Relaxed point defects in Hg2ZnTe3 (Cc)

Each is one defect in a periodic cell, named by the atoms that it adds and removes. Nearby atoms may have rearranged, and its site needn't be the most stable one. Unless it was free, the lattice is the bulk crystal's, which may come from another functional.

One interstitial Se atom (Hg24SeTe36Zn12), relaxed in r2SCAN+rVV10 with the lattice free:
73
Lattice="-9.1101 -6.7201 -7.3139 -9.0675 -20.2414 -7.292 -5.2813 -0.0077 14.8068" pbc="T T T"
Te -18.165 -25.864 -11.797
Hg -15.648 -21.302 -10.997
Te -15.478 -21.352 -8.155
Te -11.764 -19.151 -8.198
Te -11.569 -14.548 -8.249
Zn -12.997 -21.284 -7.268
Hg -12.985 -16.761 -7.298
Zn -9.106 -14.56 -7.316
Hg -16.884 -23.623 -7.233
Te -9.192 -14.504 -4.666
Te -13.099 -21.228 -4.629
Te -13.088 -16.906 -4.496
Te -12.932 -12.404 -4.451
Te -16.997 -23.663 -4.415
Te -16.837 -19.126 -4.446
Te -9.304 -10.2 -4.45
Te -20.656 -25.919 -4.339
Zn -14.318 -19.076 -3.737
Hg -10.411 -16.831 -3.604
Zn -10.433 -12.43 -3.602
Hg -6.688 -9.771 -3.569
Zn -6.627 -5.655 -3.632
Hg -10.571 -7.837 -3.544
Hg -18.326 -21.338 -3.39
Hg -14.36 -14.623 -3.423
Te -14.261 -19.122 -1.11
Te -10.464 -12.5 -0.95
Te -6.606 -5.728 -0.97
Te -10.46 -16.698 -0.784
Te -6.597 -9.946 -0.766
Te -10.349 -7.842 -0.739
Te -2.654 -3.255 -0.658
Te -18.002 -21.341 -0.609
Te -14.257 -14.646 -0.627
Zn -15.353 -21.32 -0.157
Hg -7.818 -12.375 0.039
Zn -11.721 -14.564 0.126
Hg -11.715 -10.167 0.085
Zn -7.845 -7.807 0.107
Hg -3.977 -5.665 0.051
Hg -19.474 -23.625 0.232
Hg -11.705 -19.037 0.165
Hg -15.648 -17.022 0.177
Te -14.763 -20.673 2.322
Te -11.817 -14.598 2.791
Te -7.85 -7.7 2.764
Te -15.548 -12.289 2.942
Te -11.631 -10.463 2.893
Te -19.747 -23.759 3.034
Se -17.098 -21.339 3.02
Te -19.776 -18.862 3.03
Te -15.8 -17.15 2.998
Hg -5.218 -3.371 3.595
Hg -16.88 -14.681 3.7
Hg -13.067 -16.979 3.785
Zn -13.048 -12.491 3.815
Hg -8.947 -10.063 3.806
Zn -9.099 -5.59 3.755
Zn -17.366 -19.122 4.02
Hg -12.832 -8.237 3.966
Te -9.227 -5.714 6.423
Te -5.237 -3.338 6.42
Te -13.039 -12.523 6.471
Te -13.062 -16.69 6.617
Te -9.21 -9.956 6.612
Te -12.994 -7.876 6.698
Hg -6.6 -5.602 7.418
Hg -14.346 -19.014 7.485
Zn -10.479 -7.802 7.496
Hg -10.369 -12.36 7.553
Hg -14.291 -10.263 7.552
Te -10.498 -7.661 10.147
Hg -8.028 -3.599 11.42
